Relaxed crystal structures

Pr6P5 (C2/m), relaxed in r2SCAN+rVV10:
{"group": "C2/m", "cell": {"a": 7.249, "b": 12.538, "c": 7.249, "beta": 109.51}, "sites": [["Pr", "4i", 0.2393, 0, 0.7595], ["Pr", "8j", 0.2412, 0.1734, 0.2447], ["P", "2a", 0, 0, 0], ["P", "4g", 0, 0.3343, 0], ["P", "4h", 0, 0.1666, 0.5]]}

Fe7Ge3 (C2/m), relaxed in r2SCAN+rVV10:
{"group": "C2/m", "cell": {"a": 13.335, "b": 3.643, "c": 5.236, "beta": 103.02}, "sites": [["Fe", "2a", 0, 0, 0], ["Fe", "4i", 0.1993, 0, 0.6157], ["Fe", "4i", 0.4032, 0, 0.6901], ["Fe", "4i", 0.3975, 0, 0.1849], ["Ge", "2c", 0, 0, 0.5], ["Ge", "4i", 0.1944, 0, 0.1298]]}

Fe7Ge3 (R-3m), relaxed in r2SCAN+rVV10:
{"group": "R-3m", "cell": {"a": 4.074, "c": 25.285}, "sites": [["Ge", "3a", 0, 0, 0], ["Ge", "6c", 0, 0, 0.2088], ["Fe", "6c", 0, 0, 0.1042], ["Fe", "6c", 0, 0, 0.3042], ["Fe", "6c", 0, 0, 0.401], ["Fe", "3b", 0, 0, 0.5]]}

Fe7Ge3 (R-3m), relaxed in PBEsol:
{"group": "R-3m", "cell": {"a": 3.977, "c": 24.522}, "sites": [["Ge", "3a", 0, 0, 0], ["Ge", "6c", 0, 0, 0.2041], ["Fe", "6c", 0, 0, 0.102], ["Fe", "6c", 0, 0, 0.3012], ["Fe", "6c", 0, 0, 0.4], ["Fe", "3b", 0, 0, 0.5]]}

Fe4Ni (Fmmm), relaxed in r2SCAN+rVV10:
{"group": "Fmmm", "cell": {"a": 2.941, "b": 3.948, "c": 19.641}, "sites": [["Fe", "8i", 0, 0, 0.1991], ["Fe", "8i", 0, 0, 0.4023], ["Ni", "4a", 0, 0, 0]]}

Mn13Ge2 (P-1), relaxed in r2SCAN+rVV10:
{"group": "P-1", "cell": {"a": 4.86, "b": 7.283, "c": 7.869, "alpha": 117.4, "beta": 94.05, "gamma": 113.62}, "sites": [["Mn", "1a", 0, 0, 0], ["Mn", "2i", 0.0569, 0.3769, 0.3319], ["Mn", "2i", 0.1416, 1.0228, 0.6667], ["Mn", "2i", 0.1959, 0.399, 0.9971], ["Mn", "2i", 0.2524, 0.7737, 0.3319], ["Mn", "2i", 0.3529, 0.4292, 0.6706], ["Mn", "2i", 0.3999, 0.7974, 0.9979], ["Ge", "2i", 0.4605, 0.1747, 0.3337]]}

VSi2 (P6422), relaxed in r2SCAN+rVV10:
{"group": "P6_422", "cell": {"a": 4.523, "c": 6.318}, "sites": [["V", "3c", 0.5, 0, 0], ["Si", "6i", 0.1627, 0.3254, 0]]}

Co2B (I4/mcm), relaxed in r2SCAN+rVV10:
{"group": "I4/mcm", "cell": {"a": 4.911, "c": 4.247}, "sites": [["Co", "8h", 0.1686, 0.6686, 0], ["B", "4a", 0, 0, 0.25]]}

Fe4Ni (R-3m), relaxed in r2SCAN+rVV10:
{"group": "R-3m", "cell": {"a": 4.018, "c": 12.362}, "sites": [["Ni", "3a", 0, 0, 0], ["Fe", "6c", 0, 0, 0.1994], ["Fe", "6c", 0, 0, 0.4012]]}
